Relaxed crystal structures

Hg5TeS4 (I-4m2), relaxed in r2SCAN+rVV10:
{"group": "I-4m2", "cell": {"a": 4.28, "c": 29.785}, "sites": [["Hg", "2a", 0, 0, 0], ["Hg", "4e", 0, 0, 0.19], ["Hg", "4e", 0, 0, 0.4055], ["Te", "2c", 0, 0.5, 0.25], ["S", "4f", 0, 0.5, 0.0473], ["S", "4f", 0, 0.5, 0.6421]]}

Cd5SeS4 (I-4m2), relaxed in r2SCAN+rVV10:
{"group": "I-4m2", "cell": {"a": 4.175, "c": 29.458}, "sites": [["Cd", "2a", 0, 0, 0], ["Cd", "4e", 0, 0, 0.196], ["Cd", "4e", 0, 0, 0.4021], ["Se", "2c", 0, 0.5, 0.25], ["S", "4f", 0, 0.5, 0.0489], ["S", "4f", 0, 0.5, 0.6469]]}

Zn5TeS4 (I-4m2), relaxed in r2SCAN+rVV10:
{"group": "I-4m2", "cell": {"a": 3.914, "c": 27.339}, "sites": [["Zn", "2a", 0, 0, 0], ["Zn", "4e", 0, 0, 0.189], ["Zn", "4e", 0, 0, 0.4057], ["Te", "2c", 0, 0.5, 0.25], ["S", "4f", 0, 0.5, 0.0472], ["S", "4f", 0, 0.5, 0.6416]]}
